Relaxed structures from a DFT study of N on O's site next to interstitial H in GeO2 (P42/mnm)

They can include metastable forms, forms that only their symmetry keeps from distorting, and reference structures, such as a clean host or a free molecule. Many lattices were held, and may come from another functional. Learned potentials proposed many of the starting structures, and made any amorphous part.

A supercell with the defect (48 Ge, 1 H, 1 N and 95 O atoms, charge +1, net moment 1 μB), relaxed in HSE06:
145
Lattice="0 8.8233 8.6103 8.8233 0 -8.6103 0 8.8233 -8.6103" pbc="T T T"
O 7.469 7.508 -14.365
O 7.972 5.279 -12.916
Ge 6.616 6.622 -12.908
O 5.269 7.973 -12.922
O 7.985 9.678 -12.911
Ge 8.822 4.411 -11.48
O 7.469 7.477 -11.478
Ge 4.41 8.824 -11.485
O 5.768 10.174 -11.484
O 7.468 11.884 -11.482
Ge 8.822 13.234 -11.481
Ge 8.822 8.826 -11.446
O 5.268 7.969 -10.052
O 7.97 5.267 -10.047
Ge 6.616 6.617 -10.045
O 3.559 9.678 -10.048
O 7.969 9.679 -10.034
Ge 6.617 11.031 -10.043
O 5.268 12.38 -10.041
O 7.972 14.102 -10.045
O 7.433 3.077 -8.603
Ge 8.814 4.416 -8.615
O 5.757 5.76 -8.611
O 3.064 7.472 -8.623
O 7.467 7.467 -8.608
Ge 4.422 8.817 -8.619
O 1.365 10.157 -8.604
O 5.764 10.176 -8.61
O 7.469 11.889 -8.609
Ge 4.422 13.242 -8.609
O 8.039 1.041 -7.176
H 8.663 1.804 -7.179
Ge 6.471 2.29 -7.176
O 5.21 3.59 -7.176
O 3.553 5.273 -7.176
O 7.972 5.261 -7.176
Ge 2.234 6.592 -7.176
Ge 6.612 6.619 -7.176
N 0.85 7.963 -7.176
O 5.263 7.965 -7.176
O 3.566 9.668 -7.176
O 7.97 9.676 -7.176
Ge 2.277 11.03 -7.175
Ge 6.621 11.029 -7.176
O 5.267 12.384 -7.176
O 7.98 14.112 -7.175
Ge 6.608 15.439 -7.175
O 5.76 1.349 -5.748
O 3.053 3.069 -5.739
O 7.432 3.077 -5.748
Ge 4.388 4.431 -5.72
Ge 8.814 4.416 -5.736
O 1.357 5.76 -5.727
O 5.757 5.76 -5.74
O 3.064 7.472 -5.728
O 7.467 7.467 -5.743
Ge 0.043 8.771 -5.655
Ge 4.422 8.817 -5.733
O 1.366 10.156 -5.747
O 5.764 10.175 -5.741
O 3.061 11.886 -5.738
O 7.469 11.889 -5.742
Ge 4.422 13.242 -5.742
O 5.775 14.595 -5.738
Ge 6.613 2.209 -4.303
O 5.255 3.556 -4.305
O 3.557 5.268 -4.29
O 7.97 5.267 -4.304
Ge 2.218 6.606 -4.29
Ge 6.615 6.617 -4.306
O 5.268 7.969 -4.299
O 3.559 9.678 -4.303
O 7.969 9.679 -4.318
Ge 2.208 11.029 -4.298
Ge 6.618 11.03 -4.308
O 0.84 12.364 -4.314
O 5.269 12.38 -4.31
O 3.565 14.087 -4.312
Ge 2.206 15.432 -4.311
O 0.866 7.95 -4.249
O 3.056 3.062 -2.869
Ge 4.417 4.406 -2.86
O 1.359 5.75 -2.859
O 5.764 5.763 -2.87
O 3.065 7.466 -2.859
O 7.469 7.477 -2.874
Ge 4.41 8.824 -2.866
Ge 8.822 8.826 -2.905
O 1.352 10.173 -2.865
O 5.768 10.174 -2.867
O 3.056 11.885 -2.871
O 7.469 11.883 -2.87
Ge 4.417 13.229 -2.881
O 1.359 14.574 -2.882
O 5.764 14.586 -2.871
O 3.065 16.289 -2.882
O 3.557 14.092 -1.451
Ge 2.218 15.429 -1.451
O 0.866 16.773 -1.492
Ge 2.208 2.206 -1.443
O 0.84 3.542 -1.427
O 3.565 5.263 -1.429
Ge 2.207 6.609 -1.43
Ge 6.616 6.622 -1.443
O 0.852 7.962 -1.419
O 5.269 7.973 -1.429
O 3.558 9.679 -1.432
O 7.985 9.677 -1.44
Ge 2.203 11.031 -1.433
Ge 6.613 11.033 -1.438
O 0.847 12.38 -1.438
O 5.255 12.38 -1.436
Ge 0.043 17.594 -0.086
O 3.061 3.063 -0.003
O 1.357 5.741 0.008
O 5.775 5.772 -0.002
O 3.055 7.464 0.003
O 7.469 7.508 0.014
Ge 0 8.82 0.009
Ge 4.397 8.815 0
O 1.352 10.176 0.003
O 5.76 10.172 0.008
O 3.053 11.893 -0.001
Ge -0.001 13.237 -0.003
Ge 4.388 13.255 -0.021
O 1.357 14.583 -0.014
O 0.802 3.477 1.435
O 3.566 5.266 1.435
Ge 2.204 6.611 1.435
O 0.852 7.961 1.435
O 5.263 7.97 1.435
O 3.558 9.682 1.435
Ge 2.197 11.034 1.435
O 0.85 12.389 1.435
O 1.357 5.741 2.861
O 3.055 7.464 2.867
Ge 0 8.82 2.861
Ge 4.397 8.815 2.869
O 1.352 10.176 2.867
Ge -0.001 13.237 2.872
O 0.852 7.962 4.288
O 3.558 9.678 4.301
Ge 2.203 11.031 4.302
O 0.847 12.38 4.308
O 1.352 10.173 5.735
